Relaxed structures: CuIn3P2Te2

In CuIn3P2Te2, every In atom was replaced by Ga or Tl. Each began in the structure of CuIn3P2Te2, and the atoms and the lattice relaxed within its symmetry.

CuIn3P2Te2 (P-4m2), relaxed in r2SCAN:
{"group": "P-4m2", "cell": {"a": 4.286, "c": 12.172}, "sites": [["Cu", "1a", 0, 0, 0], ["In", "1d", 0, 0, 0.5], ["In", "2f", 0.5, 0.5, 0.2642], ["P", "2g", 0, 0.5, 0.3819], ["Te", "2g", 0, 0.5, 0.8841]]}

CuIn3P2Te2 (P-4m2), relaxed in HISS:
{"group": "P-4m2", "cell": {"a": 4.256, "c": 12.158}, "sites": [["Cu", "1a", 0, 0, 0], ["In", "1d", 0, 0, 0.5], ["In", "2f", 0.5, 0.5, 0.2656], ["P", "2g", 0, 0.5, 0.3826], ["Te", "2g", 0, 0.5, 0.88]]}

CuGa3P2Te2 (P-4m2), relaxed in r2SCAN:
{"group": "P-4m2", "cell": {"a": 4.03, "c": 11.608}, "sites": [["Cu", "1a", 0, 0, 0], ["Ga", "1d", 0, 0, 0.5], ["Ga", "2f", 0.5, 0.5, 0.2746], ["P", "2g", 0, 0.5, 0.3869], ["Te", "2g", 0, 0.5, 0.8686]]}

CuGa3P2Te2 (P-4m2), relaxed in HISS:
{"group": "P-4m2", "cell": {"a": 4.004, "c": 11.646}, "sites": [["Cu", "1a", 0, 0, 0], ["Ga", "1d", 0, 0, 0.5], ["Ga", "2f", 0.5, 0.5, 0.2756], ["P", "2g", 0, 0.5, 0.3875], ["Te", "2g", 0, 0.5, 0.8652]]}

CuTl3P2Te2 (P-4m2), relaxed in PBEsol:
{"group": "P-4m2", "cell": {"a": 4.341, "c": 12.269}, "sites": [["Cu", "1a", 0, 0, 0], ["P", "2g", 0, 0.5, 0.3799], ["Te", "2g", 0, 0.5, 0.8926], ["Tl", "1d", 0, 0, 0.5], ["Tl", "2f", 0.5, 0.5, 0.2609]]}

CuTl3P2Te2 (P-4m2), relaxed in HISS:
{"group": "P-4m2", "cell": {"a": 4.322, "c": 12.284}, "sites": [["Cu", "1a", 0, 0, 0], ["P", "2g", 0, 0.5, 0.3812], ["Te", "2g", 0, 0.5, 0.8852], ["Tl", "1d", 0, 0, 0.5], ["Tl", "2f", 0.5, 0.5, 0.2631]]}

CuGa3P2Te2 (P-4m2), held on the lattice of CuIn3P2Te2, relaxed in r2SCAN:
{"group": "P-4m2", "cell": {"a": 4.285, "c": 12.173}, "sites": [["Cu", "1a", 0, 0, 0], ["Ga", "1d", 0, 0, 0.5], ["Ga", "2f", 0.5, 0.5, 0.2748], ["P", "2g", 0, 0.5, 0.3872], ["Te", "2g", 0, 0.5, 0.867]]}

CuGa3P2Te2 (P-4m2), held on the lattice of CuIn3P2Te2, relaxed in PBEsol:
{"group": "P-4m2", "cell": {"a": 4.261, "c": 12.089}, "sites": [["Cu", "1a", 0, 0, 0], ["Ga", "1d", 0, 0, 0.5], ["Ga", "2f", 0.5, 0.5, 0.2733], ["P", "2g", 0, 0.5, 0.3863], ["Te", "2g", 0, 0.5, 0.8707]]}

CuGa3P2Te2 (P-4m2), held on the lattice of CuIn3P2Te2, relaxed in HISS:
{"group": "P-4m2", "cell": {"a": 4.257, "c": 12.156}, "sites": [["Cu", "1a", 0, 0, 0], ["Ga", "1d", 0, 0, 0.5], ["Ga", "2f", 0.5, 0.5, 0.2778], ["P", "2g", 0, 0.5, 0.3889], ["Te", "2g", 0, 0.5, 0.8597]]}
